Relaxed crystal structures

Bi4O7 (P21), relaxed in r2SCAN:
{"group": "P2_1", "cell": {"a": 6.8, "b": 7.926, "c": 6.762, "beta": 108.13}, "sites": [["Bi", "2a", 0.0076, 0, -0.0001], ["Bi", "2a", 0.535, 0.0212, 0.5439], ["Bi", "2a", 0.4768, 0.2327, -0.0002], ["Bi", "2a", 1.0114, 0.245, 0.5165], ["O", "2a", 0.0722, 0.2532, 0.9316], ["O", "2a", 0.3157, 0.959, 0.0261], ["O", "2a", 0.9147, 0.9593, 0.6737], ["O", "2a", 0.6847, 0.0532, 0.9103], ["O", "2a", 0.0697, 0.0453, 0.3146], ["O", "2a", 0.6441, 0.2034, 0.3742], ["O", "2a", 0.3632, 0.2253, 0.6495]]}

Ba3Bi2TeO9 (P-3), relaxed in r2SCAN:
{"group": "P-3", "cell": {"a": 6.191, "c": 15.012}, "sites": [["Ba", "2d", "1/3", "2/3", 0.0885], ["Ba", "2c", 0, 0, 0.2459], ["Ba", "2d", "1/3", "2/3", 0.5859], ["Bi", "1a", 0, 0, 0], ["Bi", "2d", "1/3", "2/3", 0.832], ["Bi", "1b", 0, 0, 0.5], ["Te", "2d", "1/3", "2/3", 0.3425], ["O", "6g", 0.8989, 0.6614, 0.0918], ["O", "6g", 0.0449, 0.4599, 0.272], ["O", "6g", 0.6263, 0.8676, 0.4206]]}

Ba3Bi2TeO9 (C2), relaxed in r2SCAN:
{"group": "C2", "cell": {"a": 10.535, "b": 6.131, "c": 15.403, "beta": 90.94}, "sites": [["Ba", "4c", 0.0001, 0, 0.2437], ["Ba", "4c", 0.1716, 0.5047, 0.5996], ["Ba", "4c", 0.1719, 0.511, 0.0866], ["Bi", "2a", 0, 0.0112, 0], ["Bi", "2b", 0, 0.9925, 0.5], ["Bi", "4c", 0.1614, 0.4978, 0.3409], ["Te", "4c", 0.1634, 0.5103, 0.8424], ["O", "4c", 0.0022, 0.5193, 0.2099], ["O", "4c", 0.041, 0.2468, 0.3821], ["O", "4c", 0.044, 0.7458, 0.3962], ["O", "4c", 0.1062, 0.2861, 0.9261], ["O", "4c", 0.1106, 0.7375, 0.9262], ["O", "4c", 0.1676, 0.0075, 0.0988], ["O", "4c", 0.2108, 0.9464, 0.5495], ["O", "4c", 0.2195, 0.2845, 0.7668], ["O", "4c", 0.2233, 0.7342, 0.766]]}
